Relaxed surfaces of NiCo3Sn6Te6 (R-3)

Miller indices refer to the conventional cell with roughly a = 13.0 Å, c = 15.8 Å. A slab's termination, or an adsorbate's site, needn't be the most stable one. Unless it was free, the lattice is the bulk crystal's, which may come from another functional.

A (10-11) slab with NH3 added as an adsorbate (Co6H3NNi2Sn12Te12, net moment 2.4 μB), relaxed in r2SCAN with the first 16 atoms held:
36
Lattice="9.1769 0 0 -0.0457 9.1768 0 0 0 22.0575" pbc="T T F"
Te 1.648 3.099 5.797
Sn 1.611 6.076 5.891
Te 7.769 6.154 5.906
Sn 7.916 3.278 6.165
Te 4.527 7.713 7.14
Te 1.266 9.116 7.423
Sn 4.542 1.47 7.627
Sn 7.655 9.174 7.931
Co 2.201 2.245 8.155
Co 6.851 2.306 8.249
Ni 6.802 6.836 8.189
Co 2.272 6.896 8.216
Sn 3.011 4.56 8.833
Sn -0.018 6.182 8.983
Te 9.135 3.073 9.074
Te 5.944 4.567 9.051
Sn 2.878 1.454 10.413
Te 5.973 1.382 10.483
Sn 6.086 7.622 10.504
Te 3.028 7.689 10.491
Te 3.122 4.527 11.994
Te 9.042 6.038 11.996
Sn 9.068 2.955 12.258
Sn 6.054 4.562 12.376
Ni 2.302 2.27 12.68
Co 6.703 2.144 12.8
Co 2.201 6.858 12.786
Co 6.832 6.96 12.775
Sn 1.403 0.029 13.112
Sn 4.537 7.718 13.368
Te 7.724 9.148 13.698
Te 4.438 1.449 13.901
H 1.648 5.136 14.572
N 1.733 6.15 14.624
H 0.838 6.509 14.947
H 2.417 6.356 15.344

A (10-11) slab with NH3 added as an adsorbate (Co6H3NNi2Sn12Te12, net moment 3.5 μB), relaxed in r2SCAN with the first 16 atoms held:
36
Lattice="9.1769 0 0 -0.0457 9.1768 0 0 0 22.0575" pbc="T T F"
Te 4.428 1.376 5.728
Te 7.676 9.122 5.877
Sn 4.464 7.589 6.101
Sn 1.324 9.094 6.342
Co 6.798 6.919 6.745
Co 6.698 2.124 6.759
Ni 2.279 2.198 6.837
Co 2.171 6.817 6.833
Sn 6.019 4.532 7.165
Sn 9.048 2.918 7.329
Te 9.031 5.972 7.441
Te 3.09 4.495 7.47
Sn 6.136 7.618 9.011
Te 3.027 7.709 9.049
Te 6.013 1.376 9.074
Sn 2.904 1.467 9.113
Te 9.158 3.061 10.361
Te 5.945 4.548 10.455
Sn -0.002 6.142 10.55
Sn 3.014 4.558 10.792
Co 6.882 2.308 11.307
Ni 6.794 6.82 11.322
Co 2.286 6.895 11.272
Co 2.211 2.234 11.386
Sn 7.668 9.164 11.589
Sn 4.562 1.488 12.087
Te 1.291 9.107 12.141
Te 4.535 7.668 12.387
Sn 7.873 3.268 13.411
Te 7.767 6.158 13.609
Te 1.594 3.149 13.712
Sn 1.624 6.17 13.661
N 4.549 1.406 14.487
H 5.293 0.797 14.812
H 3.66 1.013 14.783
H 4.648 2.315 14.927
